Relaxed structures: 4H SiC(0001)A on F-43m BP(111)B

4 cells of SiC(0001)A on 4 of BP(111)B, with [2-1-10] along [10-1]; the film is strained by +4.1% and +4.1% in the plane and −0.9% along its normal. The learned potential PET-MAD placed the film on the substrate, for up to three pairs of terminations. DFT then relaxed up to 6 Å on each side of the interface, with the rest of the substrate held and the rest of the film rigid, and the same atoms of each slab alone.

The interface (36 B, 40 C, 36 P and 40 Si atoms), relaxed in r2SCAN+rVV10:
152
Lattice="6.4021 0 0 -3.201 5.5444 0 0 0 61.44" pbc="T T F"
P 1.612 4.647 6.767
B 4.804 0.757 8.164
B 0.177 3.83 8.161
B 3.059 3.818 8.153
B 1.6 0.954 8.454
P -0.013 1.893 8.645
P 3.226 1.886 8.648
P -1.586 4.637 8.629
P 1.617 4.649 9.15
B -0.015 1.879 10.749
B 3.204 1.881 10.749
B -1.616 4.62 10.718
B 1.603 4.63 11.006
P 3.171 0.026 11.436
P -1.609 2.798 11.411
P 0.017 0.033 11.453
P 1.598 2.768 11.46
B 0 0 13.409
B 3.201 0 13.409
B -1.6 2.772 13.409
B 1.601 2.772 13.409
P 1.601 0.924 14.063
P 4.802 0.924 14.063
P 0 3.696 14.063
P 3.201 3.696 14.063
B 1.601 0.924 16.023
B 4.802 0.924 16.023
B 0 3.696 16.023
B 3.201 3.696 16.023
P 0 1.848 16.676
P 3.201 1.848 16.676
P -1.601 4.62 16.676
P 1.601 4.62 16.676
B 0 1.848 18.637
B 3.201 1.848 18.637
B -1.601 4.62 18.637
B 1.601 4.62 18.637
P 0 0 19.29
P 3.201 0 19.29
P -1.6 2.772 19.29
P 1.601 2.772 19.29
B 0 0 21.25
B 3.201 0 21.25
B -1.601 2.772 21.25
B 1.601 2.772 21.25
P 1.601 0.924 21.904
P 4.802 0.924 21.904
P 0 3.696 21.904
P 3.201 3.696 21.904
B 1.601 0.924 23.864
B 4.802 0.924 23.864
B 0 3.696 23.864
B 3.201 3.696 23.864
P 0 1.848 24.517
P 3.201 1.848 24.517
P -1.601 4.62 24.517
P 1.601 4.62 24.517
B 3.199 1.847 26.526
B -0.002 1.851 26.462
B -1.599 4.618 26.463
B 1.596 4.617 26.463
P -1.578 2.785 27.143
P 1.573 2.786 27.144
P -0.002 5.514 27.144
P 3.199 5.544 27.099
B -1.43 2.871 29.12
B 1.422 2.871 29.12
B -0.003 5.341 29.12
B 3.197 5.543 29.053
P 1.598 0.923 29.646
P 4.797 0.923 29.647
P 3.197 3.693 29.646
C -0.004 3.695 29.695
Si -0.005 3.694 31.64
Si 1.586 0.916 31.864
Si 4.805 0.917 31.864
Si 3.196 3.704 31.863
C 3.196 1.846 32.425
C -0.005 1.867 32.391
C -1.588 4.607 32.392
C 1.577 4.607 32.392
Si 3.195 1.846 34.316
Si -0.005 1.859 34.289
Si -1.594 4.611 34.29
Si 1.583 4.611 34.29
C 1.594 2.77 34.898
C 4.797 2.77 34.898
C -0.005 5.541 34.898
C 3.195 5.542 34.879
Si 1.594 2.769 36.796
Si 4.795 2.769 36.796
Si -0.006 5.542 36.796
Si 3.195 5.542 36.796
C -0.006 1.845 37.402
C 3.195 1.845 37.402
C -1.606 4.617 37.402
C 1.595 4.617 37.402
Si -0.004 1.845 39.293
Si 3.197 1.845 39.293
Si -1.604 4.617 39.293
Si 1.597 4.617 39.293
C 1.597 0.921 39.887
C 4.798 0.921 39.887
C -0.003 3.693 39.887
C 3.198 3.693 39.887
Si 1.595 0.92 41.783
Si 4.796 0.92 41.783
Si -0.006 3.692 41.783
Si 3.195 3.692 41.783
C -0.005 1.844 42.389
C 3.196 1.844 42.389
C -1.606 4.616 42.389
C 1.595 4.616 42.389
Si -0.006 1.844 44.281
Si 3.195 1.844 44.281
Si -1.606 4.617 44.281
Si 1.595 4.617 44.281
C 1.595 2.768 44.875
C 4.796 2.768 44.875
C -0.005 5.54 44.875
C 3.196 5.54 44.875
Si 1.594 2.769 46.771
Si 4.795 2.769 46.771
Si -0.006 5.542 46.771
Si 3.195 5.542 46.771
C -0.006 1.845 47.377
C 3.195 1.845 47.377
C -1.606 4.617 47.377
C 1.595 4.617 47.377
Si -0.004 1.845 49.268
Si 3.197 1.845 49.268
Si -1.604 4.617 49.268
Si 1.597 4.617 49.268
C 1.597 0.921 49.862
C 4.798 0.921 49.862
C -0.003 3.693 49.862
C 3.198 3.693 49.862
Si 3.196 3.692 51.749
Si 1.586 0.927 51.764
Si 4.807 0.927 51.764
Si -0.005 3.68 51.764
C -0.005 1.844 52.342
C 3.196 1.814 52.355
C -1.58 4.631 52.355
C 1.569 4.632 52.355
Si 3.19 2.153 54.234
Si -1.878 4.466 54.233
Si 1.87 4.459 54.229
Si -0.009 1.848 54.301
C -0.008 0.035 54.71
C -1.579 2.754 54.702
C 1.561 2.752 54.707

The strained slab of 4H SiC(0001)A alone (40 C and 40 Si atoms), relaxed in r2SCAN+rVV10:
80
Lattice="6.4021 0 0 -3.201 5.5444 0 0 0 38.4" pbc="T T F"
C 4.792 2.766 7.192
Si 4.792 1.146 8.215
Si -0.207 3.577 8.215
Si 3.389 3.577 8.215
C 1.59 4.615 8.58
Si 1.59 0.918 8.77
C 0.031 1.819 8.999
C 3.15 1.819 8.998
C -1.611 4.662 8.999
Si 1.59 4.615 10.682
Si -0.006 1.84 10.866
Si 3.186 1.841 10.866
Si -1.611 4.62 10.866
C 1.59 2.785 11.418
C 4.791 2.767 11.431
C 0.004 5.53 11.417
C 3.175 5.53 11.418
Si 1.59 2.767 13.325
Si 4.791 2.767 13.325
Si -0.011 5.539 13.325
Si 3.19 5.539 13.325
C -0.011 1.843 13.931
C 3.191 1.843 13.931
C -1.611 4.615 13.931
C 1.59 4.615 13.931
Si -0.008 1.843 15.822
Si 3.193 1.843 15.822
Si -1.609 4.615 15.822
Si 1.592 4.615 15.822
C 1.593 0.919 16.416
C 4.794 0.919 16.416
C -0.008 3.691 16.416
C 3.193 3.691 16.416
Si 1.59 0.918 18.312
Si 4.791 0.918 18.312
Si -0.01 3.69 18.312
Si 3.191 3.69 18.312
C -0.01 1.842 18.919
C 3.191 1.842 18.919
C -1.61 4.614 18.919
C 1.591 4.614 18.919
Si -0.01 1.842 20.81
Si 3.191 1.842 20.81
Si -1.611 4.614 20.81
Si 1.59 4.614 20.81
C 1.591 2.766 21.404
C 4.792 2.766 21.404
C -0.01 5.538 21.404
C 3.191 5.538 21.404
Si 1.59 2.767 23.3
Si 4.791 2.767 23.3
Si -0.011 5.539 23.3
Si 3.19 5.539 23.3
C -0.011 1.843 23.906
C 3.191 1.843 23.906
C -1.611 4.615 23.906
C 1.59 4.615 23.906
Si -0.008 1.843 25.797
Si 3.193 1.843 25.797
Si -1.609 4.615 25.797
Si 1.592 4.615 25.797
C 1.593 0.919 26.392
C 4.794 0.919 26.392
C -0.008 3.691 26.392
C 3.193 3.691 26.392
Si 1.581 0.924 28.293
Si 4.803 0.924 28.293
Si -0.009 3.678 28.293
Si 3.192 3.69 28.278
C -0.01 1.841 28.871
C 3.191 1.812 28.884
C -1.585 4.629 28.884
C 1.564 4.63 28.884
Si -0.014 1.846 30.83
Si 3.186 2.151 30.763
Si -1.883 4.464 30.762
Si 1.865 4.457 30.758
C -0.012 0.032 31.239
C -1.583 2.752 31.231
C 1.557 2.75 31.236

The interface (36 B, 40 C, 36 P and 40 Si atoms), relaxed in r2SCAN+rVV10:
152
Lattice="6.4021 0 0 -3.201 5.5444 0 0 0 61.44" pbc="T T F"
P 1.612 4.647 6.767
B 4.804 0.757 8.164
B 0.177 3.83 8.161
B 3.059 3.818 8.153
B 1.6 0.954 8.454
P -0.013 1.893 8.645
P 3.226 1.886 8.648
P -1.586 4.637 8.629
P 1.617 4.649 9.15
B -0.015 1.879 10.748
B 3.204 1.881 10.749
B -1.616 4.62 10.718
B 1.603 4.63 11.006
P 3.171 0.026 11.436
P -1.609 2.798 11.411
P 0.017 0.033 11.452
P 1.598 2.768 11.46
B 0 0 13.409
B 3.201 0 13.409
B -1.6 2.772 13.409
B 1.601 2.772 13.409
P 1.601 0.924 14.063
P 4.802 0.924 14.063
P 0 3.696 14.063
P 3.201 3.696 14.063
B 1.601 0.924 16.023
B 4.802 0.924 16.023
B 0 3.696 16.023
B 3.201 3.696 16.023
P 0 1.848 16.676
P 3.201 1.848 16.676
P -1.601 4.62 16.676
P 1.601 4.62 16.676
B 0 1.848 18.636
B 3.201 1.848 18.636
B -1.601 4.62 18.636
B 1.601 4.62 18.636
P 0 0 19.29
P 3.201 0 19.29
P -1.6 2.772 19.29
P 1.601 2.772 19.29
B 0 0 21.25
B 3.201 0 21.25
B -1.601 2.772 21.25
B 1.601 2.772 21.25
P 1.601 0.924 21.904
P 4.802 0.924 21.904
P 0 3.696 21.904
P 3.201 3.696 21.904
B 1.601 0.924 23.864
B 4.802 0.924 23.864
B 0 3.696 23.864
B 3.201 3.696 23.864
P 0 1.848 24.517
P 3.201 1.848 24.517
P -1.601 4.62 24.517
P 1.601 4.62 24.517
B 3.199 1.846 26.525
B -0.002 1.851 26.462
B -1.599 4.617 26.462
B 1.595 4.616 26.462
P -1.578 2.784 27.143
P 1.574 2.785 27.144
P -0.002 5.514 27.143
P 3.199 5.543 27.099
B -1.43 2.87 29.119
B 1.423 2.87 29.12
B -0.004 5.342 29.119
B 3.198 5.542 29.054
P 1.598 0.923 29.648
P 4.797 0.923 29.647
P 3.197 3.693 29.647
C -0.004 3.694 29.692
Si -0.006 3.695 31.636
Si 1.587 0.918 31.866
Si 4.804 0.917 31.866
Si 3.195 3.704 31.866
C 3.196 1.846 32.419
C -0.006 1.867 32.389
C -1.589 4.608 32.389
C 1.577 4.608 32.388
Si 3.195 1.846 34.317
Si -0.006 1.861 34.294
Si -1.593 4.61 34.295
Si 1.581 4.61 34.294
C 1.592 0.921 34.904
C 4.798 0.92 34.904
C -0.006 3.694 34.915
C 3.195 3.696 34.904
Si 1.595 0.922 36.803
Si 4.796 0.922 36.803
Si -0.006 3.694 36.803
Si 3.195 3.694 36.803
C 1.595 2.769 37.397
C 4.796 2.769 37.397
C -0.006 5.542 37.397
C 3.196 5.542 37.397
Si 1.593 2.769 39.294
Si 4.794 2.769 39.294
Si -0.008 5.541 39.294
Si 3.193 5.541 39.294
C 1.593 0.92 39.9
C 4.794 0.92 39.9
C -0.008 3.692 39.9
C 3.193 3.692 39.9
Si 1.592 0.921 41.791
Si 4.793 0.921 41.791
Si -0.008 3.693 41.791
Si 3.193 3.693 41.791
C -0.008 1.844 42.385
C 3.193 1.844 42.385
C -1.608 4.617 42.385
C 1.593 4.617 42.385
Si -0.009 1.846 44.281
Si 3.192 1.846 44.281
Si -1.609 4.618 44.281
Si 1.592 4.618 44.281
C 1.592 0.921 44.887
C 4.793 0.921 44.887
C -0.008 3.694 44.887
C 3.193 3.694 44.887
Si 1.595 0.922 46.778
Si 4.796 0.922 46.778
Si -0.006 3.694 46.778
Si 3.195 3.694 46.778
C 1.595 2.769 47.373
C 4.796 2.769 47.373
C -0.006 5.542 47.373
C 3.196 5.542 47.373
Si 1.593 2.769 49.269
Si 4.794 2.769 49.269
Si -0.008 5.541 49.269
Si 3.193 5.541 49.269
C 1.593 0.92 49.875
C 4.794 0.92 49.875
C -0.008 3.692 49.875
C 3.193 3.692 49.875
Si 1.591 0.896 51.77
Si 4.792 0.92 51.776
Si -0.031 3.704 51.77
Si 3.212 3.705 51.771
C -0.027 1.834 52.348
C 3.209 1.835 52.347
C -1.611 4.617 52.327
C 1.59 4.636 52.348
Si 0.242 1.994 54.232
Si 2.938 1.99 54.234
Si 1.587 4.315 54.23
Si -1.615 4.616 54.285
C 1.589 0.888 54.698
C -0.041 3.708 54.705
C 3.217 3.707 54.703

The strained slab of 4H SiC(0001)A alone (40 C and 40 Si atoms), relaxed in r2SCAN+rVV10:
80
Lattice="6.4021 0 0 -3.201 5.5444 0 0 0 38.4" pbc="T T F"
C 1.591 2.764 7.179
Si 1.592 1.16 8.2
Si 0.202 3.567 8.2
Si 2.981 3.568 8.201
C -1.61 4.614 8.578
Si 4.792 0.917 8.834
C -0.049 1.818 9.004
C 3.232 1.818 9.004
C 1.591 4.659 9.004
Si -1.61 4.614 10.672
Si 0.005 1.85 10.877
Si 3.177 1.85 10.877
Si 1.591 4.597 10.877
C 1.591 0.905 11.429
C -0.02 3.696 11.429
C 3.202 3.696 11.429
C 4.792 0.917 11.475
Si 1.591 0.918 13.338
Si 4.792 0.918 13.338
Si -0.009 3.69 13.338
Si 3.192 3.69 13.338
C 1.592 2.766 13.933
C 4.793 2.766 13.933
C -0.009 5.538 13.933
C 3.192 5.538 13.933
Si 1.589 2.765 15.829
Si 4.79 2.765 15.829
Si -0.011 5.537 15.829
Si 3.19 5.537 15.829
C 1.589 0.917 16.435
C 4.79 0.917 16.435
C -0.011 3.689 16.435
C 3.19 3.689 16.435
Si 1.589 0.917 18.326
Si 4.79 0.917 18.326
Si -0.012 3.689 18.326
Si 3.189 3.689 18.326
C -0.011 1.841 18.921
C 3.19 1.841 18.921
C -1.612 4.613 18.921
C 1.589 4.613 18.921
Si -0.012 1.842 20.817
Si 3.189 1.842 20.817
Si -1.613 4.614 20.817
Si 1.588 4.614 20.817
C 1.589 0.918 21.423
C 4.79 0.918 21.423
C -0.012 3.69 21.423
C 3.189 3.69 21.423
Si 1.591 0.918 23.314
Si 4.792 0.918 23.314
Si -0.009 3.69 23.314
Si 3.192 3.69 23.314
C 1.592 2.766 23.908
C 4.793 2.766 23.908
C -0.009 5.538 23.908
C 3.192 5.538 23.908
Si 1.589 2.765 25.805
Si 4.79 2.765 25.805
Si -0.011 5.537 25.805
Si 3.19 5.537 25.805
C 1.589 0.917 26.411
C 4.79 0.917 26.411
C -0.011 3.689 26.411
C 3.19 3.689 26.411
Si 1.588 0.893 28.306
Si 4.788 0.916 28.311
Si -0.035 3.701 28.305
Si 3.208 3.701 28.307
C -0.03 1.83 28.883
C 3.206 1.831 28.883
C -1.614 4.613 28.862
C 1.587 4.632 28.883
Si 0.238 1.99 30.767
Si 2.934 1.986 30.769
Si 1.584 4.312 30.765
Si -1.618 4.613 30.821
C 1.586 0.885 31.234
C -0.044 3.705 31.241
C 3.214 3.703 31.239

The interface (36 B, 40 C, 36 P and 40 Si atoms), relaxed in r2SCAN+rVV10:
152
Lattice="6.4021 0 0 -3.201 5.5444 0 0 0 61.44" pbc="T T F"
B 0.001 0.061 6.893
B -1.555 2.751 6.892
B 1.553 2.755 6.892
P 1.666 0.895 7.07
P 4.736 0.891 7.071
P 3.201 3.703 7.123
P -0.001 3.779 7.068
B 1.612 0.921 9.111
B 4.798 0.921 9.112
B 0.004 3.706 9.11
B 3.204 3.699 9.164
P 0.004 1.849 9.755
P 3.204 1.844 9.771
P -1.592 4.624 9.77
P 1.598 4.625 9.771
B 0 1.848 11.728
B 3.201 1.848 11.728
B -1.601 4.62 11.728
B 1.601 4.62 11.728
P 0 0 12.382
P 3.201 0 12.382
P -1.601 2.772 12.382
P 1.601 2.772 12.382
B 0 0 14.342
B 3.201 0 14.342
B -1.6 2.772 14.342
B 1.601 2.772 14.342
P 1.601 0.924 14.995
P 4.802 0.924 14.995
P 0 3.696 14.995
P 3.201 3.696 14.995
B 1.601 0.924 16.956
B 4.802 0.924 16.956
B 0 3.696 16.956
B 3.201 3.696 16.956
P 0 1.848 17.609
P 3.201 1.848 17.609
P -1.601 4.62 17.609
P 1.601 4.62 17.609
B 0 1.848 19.569
B 3.201 1.848 19.569
B -1.601 4.62 19.569
B 1.601 4.62 19.569
P 0 0 20.223
P 3.201 0 20.223
P -1.6 2.772 20.223
P 1.601 2.772 20.223
B 0 0 22.183
B 3.201 0 22.183
B -1.601 2.772 22.183
B 1.601 2.772 22.183
P 1.601 0.924 22.836
P 4.802 0.924 22.836
P 0 3.696 22.836
P 3.201 3.696 22.836
B 1.598 0.925 24.79
B 4.799 0.923 24.81
B 0 3.694 24.791
B 3.197 3.694 24.791
P -1.603 4.619 25.434
P 0.007 1.853 25.454
P 3.189 1.852 25.454
P 1.598 4.609 25.454
B 0.019 1.86 27.418
B 3.173 1.86 27.418
B -1.604 4.619 27.388
B 1.597 4.591 27.418
P 3.202 0.001 28.019
P 6.394 0.001 28.019
P 4.797 2.766 28.019
P 1.596 2.77 28.182
B 1.595 2.769 30.251
Si 4.797 2.776 30.273
Si -0.012 5.538 30.274
Si 3.201 5.537 30.273
C 4.796 0.921 30.799
C 1.594 1.01 30.762
C 0.071 3.649 30.762
C 3.119 3.648 30.762
Si 1.594 0.939 32.658
Si 4.795 0.92 32.703
Si 0.01 3.684 32.658
Si 3.179 3.683 32.658
C -1.607 4.617 33.242
C -0.006 1.845 33.275
C 3.193 1.845 33.275
C 1.594 4.616 33.275
Si -0.006 1.845 35.172
Si 3.191 1.845 35.172
Si -1.608 4.617 35.154
Si 1.593 4.614 35.172
C 1.593 0.92 35.776
C 4.794 0.92 35.776
C -0.008 3.692 35.776
C 3.193 3.692 35.776
Si 1.595 0.92 37.667
Si 4.796 0.92 37.667
Si -0.005 3.693 37.667
Si 3.196 3.693 37.667
C 1.596 2.768 38.262
C 4.797 2.768 38.262
C -0.005 5.54 38.262
C 3.196 5.54 38.262
Si 1.593 2.767 40.158
Si 4.794 2.767 40.158
Si -0.007 5.54 40.158
Si 3.194 5.54 40.158
C 1.593 0.919 40.764
C 4.794 0.919 40.764
C -0.007 3.691 40.764
C 3.194 3.691 40.764
Si 1.593 0.919 42.655
Si 4.794 0.919 42.655
Si -0.008 3.692 42.655
Si 3.193 3.692 42.655
C -0.007 1.843 43.249
C 3.194 1.843 43.249
C -1.608 4.615 43.249
C 1.593 4.615 43.249
Si -0.008 1.845 45.145
Si 3.193 1.845 45.145
Si -1.608 4.617 45.145
Si 1.593 4.617 45.145
C 1.593 0.92 45.751
C 4.794 0.92 45.751
C -0.008 3.692 45.751
C 3.193 3.692 45.751
Si 1.595 0.92 47.643
Si 4.796 0.92 47.643
Si -0.005 3.693 47.643
Si 3.196 3.693 47.643
C 1.596 2.768 48.237
C 4.797 2.768 48.237
C -0.005 5.54 48.237
C 3.196 5.54 48.237
Si -1.608 2.798 50.133
Si -3.183 5.525 50.133
Si -0.032 5.524 50.133
Si 1.593 2.767 50.177
C 4.794 0.92 50.563
C 1.593 0.923 50.782
C -0.003 3.688 50.784
C 3.188 3.69 50.782
Si 4.794 0.926 52.358
Si 1.591 0.9 52.799
Si -0.027 3.704 52.801
Si 3.211 3.705 52.797
C -1.61 4.617 53.102
C -0.118 1.781 53.224
C 3.299 1.783 53.215
C 1.594 4.746 53.222
Si 4.8 0.902 54.583

The strained slab of 4H SiC(0001)A alone (40 C and 40 Si atoms), relaxed in r2SCAN+rVV10:
80
Lattice="6.4021 0 0 -3.201 5.5444 0 0 0 38.4" pbc="T T F"
Si -1.611 2.837 7.156
Si -3.153 5.504 7.154
Si -0.073 5.502 7.155
C 1.589 0.846 7.39
C 4.79 0.918 7.404
C -0.074 3.727 7.392
C 3.253 3.727 7.39
Si 1.589 0.934 9.273
Si 0.004 3.682 9.272
Si 3.176 3.683 9.273
Si 4.79 0.918 9.374
C -0.011 1.842 9.903
C 3.189 1.842 9.902
C -1.611 4.614 9.938
C 1.589 4.614 9.903
Si -0.006 1.845 11.817
Si 3.184 1.846 11.816
Si -1.612 4.615 11.805
Si 1.589 4.609 11.817
C 1.589 0.918 12.42
C 4.79 0.918 12.42
C -0.012 3.691 12.42
C 3.19 3.691 12.42
Si 1.591 0.919 14.312
Si 4.792 0.919 14.312
Si -0.009 3.691 14.312
Si 3.192 3.691 14.312
C 1.592 2.766 14.906
C 4.793 2.766 14.906
C -0.009 5.539 14.906
C 3.192 5.539 14.906
Si 1.589 2.766 16.802
Si 4.79 2.766 16.802
Si -0.011 5.538 16.802
Si 3.19 5.538 16.802
C 1.59 0.917 17.408
C 4.791 0.917 17.408
C -0.011 3.689 17.408
C 3.19 3.689 17.408
Si 1.589 0.918 19.299
Si 4.79 0.918 19.299
Si -0.011 3.69 19.299
Si 3.19 3.69 19.299
C -0.011 1.841 19.894
C 3.19 1.841 19.894
C -1.612 4.614 19.894
C 1.589 4.614 19.894
Si -0.012 1.843 21.79
Si 3.189 1.843 21.79
Si -1.612 4.615 21.79
Si 1.589 4.615 21.79
C 1.589 0.918 22.396
C 4.79 0.918 22.396
C -0.012 3.691 22.396
C 3.19 3.691 22.396
Si 1.591 0.919 24.287
Si 4.792 0.919 24.287
Si -0.009 3.691 24.287
Si 3.192 3.691 24.287
C 1.592 2.766 24.881
C 4.793 2.766 24.881
C -0.009 5.539 24.881
C 3.192 5.539 24.881
Si -1.612 2.796 26.777
Si 1.589 2.765 26.821
Si -3.187 5.523 26.777
Si -0.036 5.522 26.777
C 4.79 0.918 27.208
C 1.59 0.921 27.427
C -0.006 3.686 27.429
C 3.184 3.688 27.427
Si 4.79 0.924 29.003
Si 1.587 0.898 29.443
Si -0.031 3.703 29.445
Si 3.207 3.704 29.441
C -1.614 4.615 29.746
C -0.122 1.779 29.869
C 3.296 1.781 29.859
C 1.59 4.745 29.866
Si 4.796 0.9 31.227
